Computed properties of YCd4SbS2O2 (P4/mmm)

YCd4SbS2O2 was built from YCd4AsO4 (P4/mmm; itself a randomly generated crystal) by replacing As by P, then replacing P by Sb, then replacing 50% of the O by S in an ordered pattern.

We optimised the atoms and lattice with plane-wave PBE in our DFT code, keeping the symmetry. We then ran LAK (VASP) on the result. For comparison we relaxed it with the machine-learned potential MACE-MPA-0.

Computing times, on virtual CPUs of a shared Intel Xeon (Granite Rapids) server
Method | k-points | One run
PBE (our DFT code) | 6×6×4 | 59 s on 1 CPU
LAK (VASP) | 6×6×4 | not given
HSE06 (our DFT code) | 4×4×2 | 4.6 min on 1 CPU
MACE-MPA-0 | n/a | under 1 s on 1 CPU
One run is the wall time to compute the 10-atom cell from scratch, at fixed geometry with those k-points, plus any analysis of its bands, orbitals and charges, which differs between methods.

A machine-learned potential finds that this structure, once disturbed, distorts and gains at least 210 meV per atom. The density of states is a broadened average over interpolated bands, and can be 20% or more from the value at the Fermi level itself. The formation energy's elemental references include the S8 molecule.

Formation energy (eV/atom): PBE gives −0.791, MACE-MPA-0 gives −0.846
Volume per atom (Å³): PBE gives 21.84, MACE-MPA-0 gives 21.97
Bulk modulus (GPa): MACE-MPA-0 gives 58
Density of states within 0.4 eV of E_F (states/eV per atom): PBE gives 0.16, LAK gives 0.09

It has no band gap in PBE.

At 0 K, MACE-MPA-0 finds it unstable, with imaginary vibration at the zone centre (down to 194i cm⁻¹).

The crystal is tetragonal (P4/mmm). Its primitive cell in extended XYZ format, in Å:
10
Lattice="-5.1001 0 0 0 -5.1001 0 0 0 8.3965" pbc="T T T"
S -2.55 -2.55 1.564
S -2.55 -2.55 6.832
O -2.55 0 4.198
O 0 -2.55 4.198
Sb 0 0 0
Y -2.55 -2.55 4.198
Cd 0 -2.55 1.886
Cd -2.55 0 1.886
Cd -2.55 0 6.51
Cd 0 -2.55 6.51